Relaxed structures from a DFT study of PF adsorbed on Ir(111)

They can include metastable forms and reference structures, such as a clean host or a free molecule. Learned potentials proposed many of the starting structures, and made any amorphous part.

A slab (FIr96P), relaxed in rev-vdW-DF2 with the first 64 atoms held:
98
Lattice="10.9144 0 0 -5.4572 9.4522 0 0 0 27.5" pbc="T T F"
Ir 1.364 0.788 6
Ir 4.093 0.788 6
Ir 6.822 0.788 6
Ir 9.55 0.788 6
Ir 0 3.151 6
Ir 2.729 3.151 6
Ir 5.457 3.151 6
Ir 8.186 3.151 6
Ir -1.364 5.514 6
Ir 1.364 5.514 6
Ir 4.093 5.514 6
Ir 6.822 5.514 6
Ir -2.729 7.877 6
Ir 0 7.877 6
Ir 2.729 7.877 6
Ir 5.457 7.877 6
Ir 0 0 8.228
Ir 2.729 0 8.228
Ir 5.457 0 8.228
Ir 8.186 0 8.228
Ir -1.364 2.363 8.228
Ir 1.364 2.363 8.228
Ir 4.093 2.363 8.228
Ir 6.822 2.363 8.228
Ir -2.729 4.726 8.228
Ir 0 4.726 8.228
Ir 2.729 4.726 8.228
Ir 5.457 4.726 8.228
Ir -4.093 7.089 8.228
Ir -1.364 7.089 8.228
Ir 1.364 7.089 8.228
Ir 4.093 7.089 8.228
Ir 0 1.575 10.456
Ir 2.729 1.575 10.456
Ir 5.457 1.575 10.456
Ir 8.186 1.575 10.456
Ir -1.364 3.938 10.456
Ir 1.364 3.938 10.456
Ir 4.093 3.938 10.456
Ir 6.822 3.938 10.456
Ir -2.729 6.301 10.456
Ir 0 6.301 10.456
Ir 2.729 6.301 10.456
Ir 5.457 6.301 10.456
Ir -4.093 8.665 10.456
Ir -1.364 8.665 10.456
Ir 1.364 8.665 10.456
Ir 4.093 8.665 10.456
Ir 1.364 0.788 12.684
Ir 4.093 0.788 12.684
Ir 6.822 0.788 12.684
Ir 9.55 0.788 12.684
Ir 0 3.151 12.684
Ir 2.729 3.151 12.684
Ir 5.457 3.151 12.684
Ir 8.186 3.151 12.684
Ir -1.364 5.514 12.684
Ir 1.364 5.514 12.684
Ir 4.093 5.514 12.684
Ir 6.822 5.514 12.684
Ir -2.729 7.877 12.684
Ir 0 7.877 12.684
Ir 2.729 7.877 12.684
Ir 5.457 7.877 12.684
Ir 0.001 0 14.901
Ir 2.732 0.008 14.896
Ir 5.463 0 14.905
Ir -1.356 2.362 14.893
Ir 1.381 2.374 14.913
Ir 4.094 2.374 14.905
Ir 6.826 2.36 14.893
Ir -2.726 4.721 14.905
Ir 0.017 4.725 14.907
Ir 2.732 4.724 14.9
Ir 5.448 4.72 14.905
Ir -1.355 7.084 14.9
Ir 1.374 7.074 14.907
Ir 4.091 7.069 14.912
Ir 6.816 7.082 14.896
Ir 2.734 9.445 14.893
Ir 2.743 1.528 17.075
Ir 0.002 1.556 17.082
Ir 5.482 1.553 17.085
Ir 8.202 1.566 17.077
Ir -1.369 3.925 17.081
Ir 6.854 3.928 17.085
Ir -2.72 6.298 17.079
Ir -0.029 6.318 17.075
Ir 5.505 6.313 17.075
Ir -4.081 8.658 17.078
Ir -1.357 8.659 17.079
Ir 1.374 8.675 17.081
Ir 4.111 8.672 17.082
Ir 1.292 3.89 17.17
Ir 4.197 3.878 17.174
Ir 2.734 6.388 17.17
P 2.75 4.714 18.666
F 2.752 4.713 20.254

A slab (FIr96P), relaxed in rev-vdW-DF2 with the first 64 atoms held:
98
Lattice="10.9144 0 0 -5.4572 9.4522 0 0 0 27.5" pbc="T T F"
Ir 1.364 0.788 6
Ir 4.093 0.788 6
Ir 6.822 0.788 6
Ir 9.55 0.788 6
Ir 0 3.151 6
Ir 2.729 3.151 6
Ir 5.457 3.151 6
Ir 8.186 3.151 6
Ir -1.364 5.514 6
Ir 1.364 5.514 6
Ir 4.093 5.514 6
Ir 6.822 5.514 6
Ir -2.729 7.877 6
Ir 0 7.877 6
Ir 2.729 7.877 6
Ir 5.457 7.877 6
Ir 0 0 8.228
Ir 2.729 0 8.228
Ir 5.457 0 8.228
Ir 8.186 0 8.228
Ir -1.364 2.363 8.228
Ir 1.364 2.363 8.228
Ir 4.093 2.363 8.228
Ir 6.822 2.363 8.228
Ir -2.729 4.726 8.228
Ir 0 4.726 8.228
Ir 2.729 4.726 8.228
Ir 5.457 4.726 8.228
Ir -4.093 7.089 8.228
Ir -1.364 7.089 8.228
Ir 1.364 7.089 8.228
Ir 4.093 7.089 8.228
Ir 0 1.575 10.456
Ir 2.729 1.575 10.456
Ir 5.457 1.575 10.456
Ir 8.186 1.575 10.456
Ir -1.364 3.938 10.456
Ir 1.364 3.938 10.456
Ir 4.093 3.938 10.456
Ir 6.822 3.938 10.456
Ir -2.729 6.301 10.456
Ir 0 6.301 10.456
Ir 2.729 6.301 10.456
Ir 5.457 6.301 10.456
Ir -4.093 8.665 10.456
Ir -1.364 8.665 10.456
Ir 1.364 8.665 10.456
Ir 4.093 8.665 10.456
Ir 1.364 0.788 12.684
Ir 4.093 0.788 12.684
Ir 6.822 0.788 12.684
Ir 9.55 0.788 12.684
Ir 0 3.151 12.684
Ir 2.729 3.151 12.684
Ir 5.457 3.151 12.684
Ir 8.186 3.151 12.684
Ir -1.364 5.514 12.684
Ir 1.364 5.514 12.684
Ir 4.093 5.514 12.684
Ir 6.822 5.514 12.684
Ir -2.729 7.877 12.684
Ir 0 7.877 12.684
Ir 2.729 7.877 12.684
Ir 5.457 7.877 12.684
Ir 0.006 0.007 14.898
Ir 2.728 0.002 14.902
Ir 8.197 0.004 14.903
Ir -1.348 2.368 14.913
Ir 1.36 2.365 14.912
Ir 4.091 2.363 14.902
Ir 6.833 2.363 14.901
Ir -2.723 4.723 14.898
Ir 0.003 4.709 14.913
Ir 2.726 4.717 14.898
Ir 5.46 4.725 14.902
Ir -4.091 7.087 14.902
Ir -1.359 7.079 14.901
Ir 1.366 7.077 14.903
Ir 4.096 7.087 14.899
Ir 0.004 9.45 14.892
Ir 2.784 1.543 17.088
Ir 8.155 1.548 17.084
Ir 5.471 1.568 17.078
Ir 4.114 3.936 17.079
Ir 6.823 3.934 17.077
Ir -2.724 6.302 17.077
Ir 0.009 6.342 17.084
Ir 2.744 6.296 17.077
Ir 5.461 6.299 17.08
Ir -4.08 8.648 17.079
Ir -1.351 8.656 17.078
Ir 1.381 8.655 17.081
Ir 4.105 8.654 17.077
Ir 0.019 1.495 17.192
Ir -1.425 3.974 17.202
Ir 1.444 3.962 17.192
P 0.006 3.147 18.717
F 0.002 3.15 20.304
